Relaxed structures: Pm-3m SrTiO3(100) on Fm-3m TbN(100)

4 cells of SrTiO3(100) on 5 of TbN(100), with [001] along [01-3]; the film is strained by −0.4% and −0.4% in the plane and +0.4% along its normal. The learned potential PET-MAD placed the film on the substrate, for up to three pairs of terminations. DFT then relaxed up to 6 Å on each side of the interface, with the rest of the substrate held and the rest of the film rigid, and the same atoms of each slab alone.

The interface (45 N, 60 O, 20 Sr, 45 Tb and 20 Ti atoms), relaxed in r2SCAN+rVV10:
190
Lattice="3.4758 6.9516 0 -6.9516 3.4758 0 0 0 53.76" pbc="T T F"
N -1.743 1.734 7.19
Tb -3.476 3.474 7.156
Tb 0 3.474 7.156
N -5.219 5.21 7.19
N -1.743 5.21 7.19
N 1.733 5.21 7.19
Tb -3.476 6.95 7.156
Tb 0 6.95 7.156
N -1.743 8.686 7.19
Tb -3.476 10.425 7.156
Tb -1.734 1.739 9.529
N -3.481 3.474 9.513
N -0.005 3.474 9.513
Tb -5.21 5.214 9.529
Tb -1.734 5.214 9.529
Tb 1.742 5.214 9.529
N -3.481 6.95 9.513
N -0.005 6.95 9.513
N 3.47 6.95 9.513
Tb -1.734 8.69 9.529
Tb 0 0 11.972
N -1.738 1.738 11.972
Tb -3.476 3.476 11.972
Tb 0 3.476 11.972
N -5.214 5.214 11.972
N -1.738 5.214 11.972
N 1.738 5.214 11.972
Tb -3.476 6.952 11.972
Tb 0 6.952 11.972
N -1.738 8.69 11.972
N 0 0 14.43
Tb -1.738 1.738 14.43
N -3.476 3.476 14.43
N 0 3.476 14.43
Tb -5.214 5.214 14.43
Tb -1.738 5.214 14.43
Tb 1.738 5.214 14.43
N -3.476 6.952 14.43
N 0 6.952 14.43
Tb -1.738 8.69 14.43
Tb 0 0 16.888
N -1.738 1.738 16.888
Tb -3.476 3.476 16.888
Tb 0 3.476 16.888
N -5.214 5.214 16.888
N -1.738 5.214 16.888
N 1.738 5.214 16.888
Tb -3.476 6.952 16.888
Tb 0 6.952 16.888
N -1.738 8.69 16.888
N 0 0 19.346
Tb -1.738 1.738 19.346
N -3.476 3.476 19.346
N 0 3.476 19.346
Tb -5.214 5.214 19.346
Tb -1.738 5.214 19.346
Tb 1.738 5.214 19.346
N -3.476 6.952 19.346
N 0 6.952 19.346
Tb -1.738 8.69 19.346
Tb 0 0 21.803
N -1.738 1.738 21.803
Tb -3.476 3.476 21.803
Tb 0 3.476 21.803
N -5.214 5.214 21.803
N -1.738 5.214 21.803
N 1.738 5.214 21.803
Tb -3.476 6.952 21.803
Tb 0 6.952 21.803
N -1.738 8.69 21.803
Tb -1.759 1.698 24.248
Tb -5.205 5.215 24.18
N -0.006 6.984 24.188
Tb -1.679 8.66 24.246
N -0.068 3.432 24.257
N -3.43 3.455 24.279
Tb 1.695 5.233 24.293
Tb -1.705 5.282 24.303
N -3.483 7.029 24.257
N -3.461 10.391 24.262
N -5.2 5.221 26.436
Tb -6.755 3.411 26.625
N 1.47 5.031 26.626
N -1.934 5.48 26.647
Tb -0.003 3.292 26.657
Tb -3.387 3.707 26.689
Tb -3.688 6.989 26.706
N -1.506 1.437 26.961
N -1.475 8.929 26.987
Tb -0.033 6.811 27.281
Ti -1.196 1.201 28.911
O -6.348 3.521 28.942
Ti -1.343 9.333 28.935
O -0.189 2.803 29.02
O -3.549 4.2 28.958
O -4.406 6.891 28.999
O -0.819 5.342 29.141
O 1.593 6.214 29.122
O -2.978 1.634 29.206
Ti 0.999 4.476 29.241
Ti -2.627 5.805 29.255
O -2.001 7.669 29.323
Sr -5.413 5.134 30.87
O -0.994 0.97 31.068
O -4.624 2.677 31.076
Sr -1.931 3.386 31.103
O 0.883 4.326 31.053
O -2.817 5.827 31.063
Sr -0.115 6.996 31.107
Sr -3.596 8.761 31.112
Ti -1.007 0.864 32.981
O -2.745 1.808 32.996
Ti -4.503 2.629 32.98
O -0.066 2.588 33.025
O -1.041 5.116 32.989
O 1.512 6.116 33.006
O -4.436 7.019 33.037
O -1.837 7.742 32.96
O -6.302 3.388 33.062
Ti 0.713 4.328 33.061
O -3.708 4.361 33.084
Ti -2.782 6.074 33.06
O -1.026 0.861 34.974
O -4.502 2.599 34.974
Sr -1.895 3.468 34.974
O 0.712 4.337 34.974
Sr -5.371 5.206 34.974
O -2.764 6.075 34.974
Sr -0.157 6.944 34.974
Sr -3.633 8.681 34.974
Ti -1.026 0.861 36.934
O -2.764 1.73 36.934
Ti -4.502 2.599 36.934
O -0.157 2.599 36.934
O -6.24 3.468 36.934
O -3.633 4.337 36.934
Ti 0.712 4.337 36.934
O -1.026 5.206 36.934
Ti -2.764 6.075 36.934
O 1.581 6.075 36.934
O -4.502 6.944 36.934
O -1.895 7.813 36.934
O -1.026 0.861 38.894
O -4.502 2.599 38.894
Sr -1.895 3.468 38.894
O 0.712 4.337 38.894
Sr -5.371 5.206 38.894
O -2.764 6.075 38.894
Sr -0.157 6.944 38.894
Sr -3.633 8.681 38.894
Ti -1.026 0.861 40.853
O -2.764 1.73 40.853
Ti -4.502 2.599 40.853
O -0.157 2.599 40.853
O -6.24 3.468 40.853
O -3.633 4.337 40.853
Ti 0.712 4.337 40.853
O -1.026 5.206 40.853
Ti -2.764 6.075 40.853
O 1.581 6.075 40.853
O -4.502 6.944 40.853
O -1.895 7.813 40.853
O -1.026 0.859 42.792
O -4.502 2.597 42.792
Sr -1.894 3.472 42.751
O 0.712 4.335 42.792
Sr -5.37 5.21 42.751
O -2.764 6.072 42.792
Sr -0.157 6.948 42.751
Sr -3.632 8.686 42.751
Ti -1.029 0.866 44.807
O -2.765 1.728 44.762
Ti -4.505 2.604 44.807
O -0.157 2.597 44.762
O -6.24 3.466 44.762
O -3.633 4.335 44.762
Ti 0.709 4.342 44.807
O -1.027 5.204 44.762
Ti -2.767 6.08 44.807
O 1.581 6.073 44.762
O -4.503 6.942 44.762
O -1.895 7.811 44.762
Sr -1.896 3.476 46.51
Sr -5.372 5.214 46.51
Sr -0.158 6.952 46.51
Sr -3.634 8.69 46.51
O -1.026 0.857 46.714
O -4.502 2.595 46.714
O 0.712 4.333 46.714
O -2.764 6.071 46.714

The strained slab of Pm-3m SrTiO3(100) alone (60 O, 20 Sr and 20 Ti atoms), relaxed in r2SCAN+rVV10:
100
Lattice="3.4758 6.9516 0 -6.9516 3.4758 0 0 0 30.72" pbc="T T F"
O -2.635 1.818 6.578
O -0.034 2.705 6.576
O -6.102 3.572 6.58
O -3.494 4.435 6.582
O -0.889 5.31 6.581
O 1.72 6.173 6.581
O -4.373 7.031 6.578
O -1.772 7.919 6.574
Ti -0.986 0.93 6.661
Ti -4.462 2.667 6.66
Ti 0.752 4.404 6.66
Ti -2.723 6.144 6.661
Sr -1.827 3.552 8.391
Sr -5.3 5.286 8.392
Sr -0.087 7.024 8.393
Sr -3.566 8.766 8.392
O -0.918 0.954 8.505
O -4.394 2.683 8.505
O 0.82 4.421 8.505
O -2.656 6.169 8.505
Ti -0.974 0.952 10.482
O -2.589 1.94 10.469
O 0.083 2.619 10.47
Ti -4.45 2.682 10.482
O -6.19 3.427 10.466
Ti 0.764 4.419 10.482
O -3.643 4.482 10.464
O -0.976 5.165 10.466
Ti -2.711 6.166 10.482
O 1.571 6.22 10.465
O -4.326 7.154 10.469
O -1.655 7.832 10.471
O -0.935 0.947 12.414
O -4.41 2.684 12.414
Sr -1.803 3.553 12.414
O 0.803 4.422 12.414
Sr -5.279 5.291 12.414
O -2.672 6.16 12.414
Sr -0.066 7.029 12.414
Sr -3.541 8.767 12.414
Ti -0.935 0.947 14.374
O -2.672 1.815 14.374
Ti -4.41 2.684 14.374
O -0.066 2.684 14.374
O -6.148 3.553 14.374
O -3.541 4.422 14.374
Ti 0.803 4.422 14.374
O -0.935 5.291 14.374
Ti -2.672 6.16 14.374
O 1.672 6.16 14.374
O -4.41 7.029 14.374
O -1.804 7.898 14.374
O -0.935 0.947 16.334
O -4.41 2.684 16.334
Sr -1.803 3.553 16.334
O 0.803 4.422 16.334
Sr -5.279 5.291 16.334
O -2.672 6.16 16.334
Sr -0.066 7.029 16.334
Sr -3.541 8.767 16.334
Ti -0.935 0.947 18.294
O -2.672 1.815 18.294
Ti -4.41 2.684 18.294
O -0.066 2.684 18.294
O -6.148 3.553 18.294
O -3.541 4.422 18.294
Ti 0.803 4.422 18.294
O -0.935 5.291 18.294
Ti -2.672 6.16 18.294
O 1.672 6.16 18.294
O -4.41 7.029 18.294
O -1.804 7.898 18.294
O -0.935 0.944 20.233
O -4.41 2.682 20.233
Sr -1.803 3.558 20.191
O 0.803 4.42 20.233
Sr -5.279 5.296 20.191
O -2.672 6.158 20.233
Sr -0.065 7.034 20.191
Sr -3.541 8.771 20.191
Ti -0.938 0.951 22.247
O -2.673 1.813 22.203
Ti -4.414 2.689 22.247
O -0.066 2.683 22.203
O -6.149 3.551 22.203
O -3.541 4.421 22.203
Ti 0.8 4.427 22.247
O -0.935 5.289 22.203
Ti -2.676 6.165 22.247
O 1.672 6.159 22.203
O -4.411 7.027 22.203
O -1.804 7.896 22.203
Sr -1.805 3.561 23.95
Sr -5.281 5.299 23.95
Sr -0.067 7.037 23.95
Sr -3.543 8.775 23.95
O -0.934 0.942 24.154
O -4.41 2.68 24.154
O 0.804 4.418 24.154
O -2.672 6.156 24.154

The interface (45 N, 60 O, 20 Sr, 45 Tb and 20 Ti atoms), relaxed in r2SCAN+rVV10:
190
Lattice="3.4758 6.9516 0 -6.9516 3.4758 0 0 0 53.76" pbc="T T F"
Tb -3.476 3.474 7.024
Tb 0 3.474 7.024
Tb -3.476 6.95 7.024
Tb 0 6.95 7.024
Tb -3.476 10.425 7.024
N -1.743 1.734 7.057
N -5.219 5.21 7.057
N -1.743 5.21 7.057
N 1.733 5.21 7.057
N -1.743 8.686 7.057
Tb -1.734 1.739 9.397
N -3.481 3.474 9.38
N -0.005 3.474 9.38
Tb -5.21 5.214 9.397
Tb -1.734 5.214 9.397
Tb 1.742 5.214 9.397
N -3.481 6.95 9.38
N -0.005 6.95 9.38
N 3.47 6.95 9.38
Tb -1.734 8.69 9.397
Tb 0 0 11.84
N -1.738 1.738 11.84
Tb -3.476 3.476 11.84
Tb 0 3.476 11.84
N -5.214 5.214 11.84
N -1.738 5.214 11.84
N 1.738 5.214 11.84
Tb -3.476 6.952 11.84
Tb 0 6.952 11.84
N -1.738 8.69 11.84
N 0 0 14.298
Tb -1.738 1.738 14.298
N -3.476 3.476 14.298
N 0 3.476 14.298
Tb -5.214 5.214 14.298
Tb -1.738 5.214 14.298
Tb 1.738 5.214 14.298
N -3.476 6.952 14.298
N 0 6.952 14.298
Tb -1.738 8.69 14.298
Tb 0 0 16.755
N -1.738 1.738 16.755
Tb -3.476 3.476 16.755
Tb 0 3.476 16.755
N -5.214 5.214 16.755
N -1.738 5.214 16.755
N 1.738 5.214 16.755
Tb -3.476 6.952 16.755
Tb 0 6.952 16.755
N -1.738 8.69 16.755
N 0 0 19.213
Tb -1.738 1.738 19.213
N -3.476 3.476 19.213
N 0 3.476 19.213
Tb -5.214 5.214 19.213
Tb -1.738 5.214 19.213
Tb 1.738 5.214 19.213
N -3.476 6.952 19.213
N 0 6.952 19.213
Tb -1.738 8.69 19.213
Tb 0 0 21.671
N -1.738 1.738 21.671
Tb -3.476 3.476 21.671
Tb 0 3.476 21.671
N -5.214 5.214 21.671
N -1.738 5.214 21.671
N 1.738 5.214 21.671
Tb -3.476 6.952 21.671
Tb 0 6.952 21.671
N -1.738 8.69 21.671
Tb -1.709 1.695 24.134
N -3.468 3.472 24.109
Tb -5.259 5.211 24.107
Tb -1.702 5.261 24.114
N 0.024 6.968 24.128
Tb -1.746 8.661 24.124
N -3.478 10.395 24.135
N -0.013 3.496 24.17
Tb 1.732 5.239 24.164
N -3.506 6.952 24.159
Tb -3.441 3.499 26.325
N -5.223 5.11 26.431
N -1.808 5.294 26.447
N -1.673 1.78 26.516
Tb -0.08 3.538 26.537
Tb -3.579 6.859 26.502
N -1.667 8.685 26.484
N 1.698 5.195 26.587
Tb -3.366 10.314 26.645
Tb 0.056 7.074 26.685
O 0.39 7.537 29.141
O -1.033 4.194 29.218
O -4.574 6.199 29.224
O -3.128 9.724 29.151
Sr -0.544 1.691 29.39
Sr -4.004 3.441 29.424
Sr 1.421 5.149 29.359
Sr -2.076 6.831 29.432
O -2.182 2.534 31.069
O -5.581 4.318 31.13
Ti -1.25 4.271 31.095
O -2.971 5.133 31.113
Ti -4.743 6.049 31.095
Ti 0.444 7.738 31.127
O -1.287 8.65 31.055
Ti -3.035 9.527 31.122
O 0.502 3.392 31.233
O -0.419 6.015 31.233
O 2.19 6.929 31.207
O -3.84 7.817 31.194
Sr -0.381 1.699 33.148
Sr -3.859 3.442 33.142
O -1.272 4.239 33.115
Sr 1.34 5.147 33.142
O -4.675 6.034 33.118
O 0.438 7.802 33.093
O -2.968 9.548 33.096
Sr -2.142 6.889 33.15
O -2.124 2.558 35.052
O 0.483 3.427 35.052
O -5.599 4.296 35.052
Ti -1.255 4.296 35.052
O -2.993 5.165 35.052
Ti -4.73 6.034 35.052
O -0.386 6.034 35.052
O 2.221 6.903 35.052
O -3.861 7.772 35.052
Ti 0.483 7.772 35.052
O -1.255 8.641 35.052
Ti -2.993 9.51 35.052
Sr -0.386 1.689 37.012
Sr -3.861 3.427 37.012
O -1.255 4.296 37.012
Sr 1.352 5.165 37.012
O -4.73 6.034 37.012
Sr -2.124 6.903 37.012
O 0.483 7.772 37.012
O -2.993 9.51 37.012
O -2.124 2.558 38.972
O 0.483 3.427 38.972
O -5.599 4.296 38.972
Ti -1.255 4.296 38.972
O -2.993 5.165 38.972
Ti -4.73 6.034 38.972
O -0.386 6.034 38.972
O 2.221 6.903 38.972
O -3.861 7.772 38.972
Ti 0.483 7.772 38.972
O -1.255 8.641 38.972
Ti -2.993 9.51 38.972
Sr -0.386 1.689 40.932
Sr -3.861 3.427 40.932
O -1.255 4.296 40.932
Sr 1.352 5.165 40.932
O -4.73 6.034 40.932
Sr -2.124 6.903 40.932
O 0.483 7.772 40.932
O -2.993 9.51 40.932
O -2.101 2.554 42.875
O 0.501 3.424 42.876
O -5.576 4.292 42.875
Ti -1.29 4.301 42.859
O -2.975 5.162 42.876
Ti -4.765 6.039 42.859
O -0.363 6.029 42.875
O 2.239 6.9 42.876
O -3.839 7.767 42.875
Ti 0.448 7.777 42.859
O -1.237 8.638 42.876
Ti -3.027 9.515 42.859
O -1.236 4.297 44.831
O -4.712 6.035 44.831
O 0.501 7.773 44.831
O -2.974 9.511 44.831
Sr -0.419 1.687 44.926
Sr -3.894 3.425 44.926
Sr 1.319 5.163 44.926
Sr -2.157 6.901 44.926
Ti -1.325 4.282 46.675
Ti -4.801 6.019 46.675
Ti 0.412 7.757 46.675
Ti -3.063 9.495 46.675
O -2.072 2.571 46.77
O 0.535 3.437 46.767
O -5.548 4.309 46.77
O -2.941 5.175 46.767
O -0.334 6.047 46.77
O 2.273 6.912 46.767
O -3.81 7.785 46.77
O -1.203 8.65 46.767

The strained slab of Pm-3m SrTiO3(100) alone (60 O, 20 Sr and 20 Ti atoms), relaxed in r2SCAN+rVV10:
100
Lattice="3.4758 6.9516 0 -6.9516 3.4758 0 0 0 30.72" pbc="T T F"
O -1.26 4.293 6.565
O -4.735 6.031 6.565
O 0.479 7.768 6.565
O -2.998 9.507 6.565
Sr -0.393 1.687 6.77
Sr -3.869 3.425 6.77
Sr 1.345 5.163 6.77
Sr -2.131 6.901 6.77
O -2.133 2.557 8.521
O 0.476 3.421 8.521
O -5.601 4.291 8.52
Ti -1.261 4.294 8.478
O -2.996 5.166 8.52
Ti -4.737 6.032 8.478
O -0.388 6.029 8.52
O 2.217 6.904 8.521
O -3.871 7.771 8.521
Ti 0.477 7.77 8.478
O -1.262 8.634 8.52
Ti -2.999 9.508 8.478
Sr -0.392 1.686 10.526
Sr -3.868 3.425 10.526
O -1.26 4.293 10.484
Sr 1.346 5.162 10.526
O -4.736 6.031 10.484
Sr -2.13 6.9 10.526
O 0.478 7.769 10.483
O -2.998 9.507 10.483
O -2.129 2.555 12.431
O 0.478 3.424 12.431
O -5.605 4.293 12.431
Ti -1.26 4.293 12.431
O -2.998 5.162 12.431
Ti -4.736 6.031 12.431
O -0.391 6.031 12.431
O 2.215 6.9 12.431
O -3.867 7.769 12.431
Ti 0.478 7.769 12.431
O -1.26 8.638 12.431
Ti -2.998 9.507 12.431
Sr -0.391 1.686 14.391
Sr -3.867 3.424 14.391
O -1.26 4.293 14.391
Sr 1.347 5.162 14.391
O -4.736 6.031 14.391
Sr -2.129 6.9 14.391
O 0.478 7.769 14.391
O -2.998 9.507 14.391
O -2.129 2.555 16.351
O 0.478 3.424 16.351
O -5.605 4.293 16.351
Ti -1.26 4.293 16.351
O -2.998 5.162 16.351
Ti -4.736 6.031 16.351
O -0.391 6.031 16.351
O 2.215 6.9 16.351
O -3.867 7.769 16.351
Ti 0.478 7.769 16.351
O -1.26 8.638 16.351
Ti -2.998 9.507 16.351
Sr -0.391 1.686 18.31
Sr -3.867 3.424 18.31
O -1.26 4.293 18.31
Sr 1.347 5.162 18.31
O -4.736 6.031 18.31
Sr -2.129 6.9 18.31
O 0.478 7.769 18.31
O -2.998 9.507 18.31
Ti -1.295 4.298 20.238
Ti -4.771 6.036 20.238
Ti 0.443 7.774 20.238
Ti -3.033 9.512 20.238
O -2.106 2.55 20.254
O 0.495 3.421 20.255
O -5.582 4.288 20.254
O -2.98 5.159 20.255
O -0.368 6.026 20.254
O 2.233 6.897 20.255
O -3.844 7.764 20.254
O -1.242 8.635 20.255
O -1.242 4.294 22.209
O -4.718 6.032 22.209
O 0.496 7.77 22.209
O -2.98 9.508 22.209
Sr -0.424 1.684 22.305
Sr -3.9 3.422 22.305
Sr 1.313 5.16 22.305
Sr -2.162 6.898 22.305
O -2.077 2.568 24.148
O 0.529 3.433 24.145
O -5.553 4.306 24.148
Ti -1.331 4.278 24.054
O -2.946 5.171 24.145
Ti -4.807 6.016 24.054
O -0.339 6.044 24.148
O 2.267 6.909 24.145
O -3.815 7.782 24.148
Ti 0.407 7.754 24.054
O -1.208 8.647 24.145
Ti -3.069 9.492 24.054
